Relaxed structures: Ti4NbC3N2

One point defect at a time was put into Ti4NbC3N2: C-on-N antisite; Nb vacancy. The perfect cell has 40 atoms. Its lattice was held, and the atoms relaxed.

A neutral C-on-N antisite in Ti4NbC3N2 (R-3m), 40-atom cell, relaxed in r2SCAN:
{"group": "R3m", "cell": {"a": 6.112, "c": 37.49}, "sites": [["C", "3a", 0, 0, 0.2024], ["C", "3a", 0, 0, 0.3992], ["C", "3a", 0, 0, 0.798], ["C", "3a", 0, 0, 0.9996], ["C", "9b", 0.0006, 0.5003, 0.7978], ["C", "9b", 0.1667, 0.3334, 0.5357], ["C", "9b", 0.1671, 0.3342, 0.3332], ["N", "3a", 0, 0, 0.6007], ["N", "9b", 0.1667, 0.3334, 0.7325], ["N", "9b", 0.1667, 0.3334, 0.9342], ["Nb", "3a", 0, 0, 0.5001], ["Nb", "9b", 0.1668, 0.3335, 0.8335], ["Ti", "3a", 0, 0, 0.0995], ["Ti", "3a", 0, 0, 0.301], ["Ti", "3a", 0, 0, 0.6987], ["Ti", "3a", 0, 0, 0.9008], ["Ti", "9b", 0, 0.5, 0.3009], ["Ti", "9b", 0.0006, 0.5003, 0.0988], ["Ti", "9b", 0.1667, 0.3334, 0.2341], ["Ti", "9b", 0.1668, 0.3336, 0.0326]]}

A neutral C-on-N antisite in Ti4NbC3N2 (R-3m), 40-atom cell, relaxed in PBEsol:
{"group": "R3m", "cell": {"a": 6.071, "c": 37.194}, "sites": [["C", "3a", 0, 0, 0.2024], ["C", "3a", 0, 0, 0.3991], ["C", "3a", 0, 0, 0.798], ["C", "3a", 0, 0, 0.9997], ["C", "9b", 0.0005, 0.5002, 0.7978], ["C", "9b", 0.1667, 0.3333, 0.5357], ["C", "9b", 0.167, 0.3341, 0.3332], ["N", "3a", 0, 0, 0.6008], ["N", "9b", 0.1667, 0.3334, 0.7325], ["N", "9b", 0.1667, 0.3334, 0.9342], ["Nb", "3a", 0, 0, 0.5001], ["Nb", "9b", 0.1668, 0.3336, 0.8335], ["Ti", "3a", 0, 0, 0.0991], ["Ti", "3a", 0, 0, 0.3009], ["Ti", "3a", 0, 0, 0.6989], ["Ti", "3a", 0, 0, 0.901], ["Ti", "9b", 0.0002, 0.5001, 0.0986], ["Ti", "9b", 0.0002, 0.5001, 0.6993], ["Ti", "9b", 0.0002, 0.5001, 0.3008], ["Ti", "9b", 0.1667, 0.3334, 0.2344]]}

A neutral Nb vacancy in Ti4NbC3N2 (R-3m), 40-atom cell, relaxed in r2SCAN:
{"group": "R-3m", "cell": {"a": 6.112, "c": 37.49}, "sites": [["C", "3b", 0, 0, 0.5], ["C", "6c", 0, 0, 0.2982], ["C", "9d", 0, 0.5, 0.5], ["C", "18h", 0.0069, 0.5034, 0.2972], ["N", "6c", 0, 0, 0.1006], ["N", "18h", 0.0001, 0.5, 0.8989], ["Nb", "9e", 0, 0.5, 0], ["Ti", "6c", 0, 0, 0.1996], ["Ti", "6c", 0, 0, 0.4019], ["Ti", "18h", 0.0008, 0.5004, 0.8008], ["Ti", "18h", 0.0067, 0.5034, 0.6007]]}

A neutral Nb vacancy in Ti4NbC3N2 (R-3m), 40-atom cell, relaxed in PBEsol:
{"group": "R-3m", "cell": {"a": 6.071, "c": 37.194}, "sites": [["C", "3b", 0, 0, 0.5], ["C", "6c", 0, 0, 0.2981], ["C", "9d", 0, 0.5, 0.5], ["C", "18h", 0.0049, 0.5024, 0.2975], ["N", "6c", 0, 0, 0.1006], ["N", "18h", 0.0001, 0.5001, 0.101], ["Nb", "9e", 0, 0.5, 0], ["Ti", "6c", 0, 0, 0.1996], ["Ti", "6c", 0, 0, 0.4021], ["Ti", "18h", 0.0009, 0.5004, 0.8007], ["Ti", "18h", 0.0057, 0.5029, 0.6003]]}
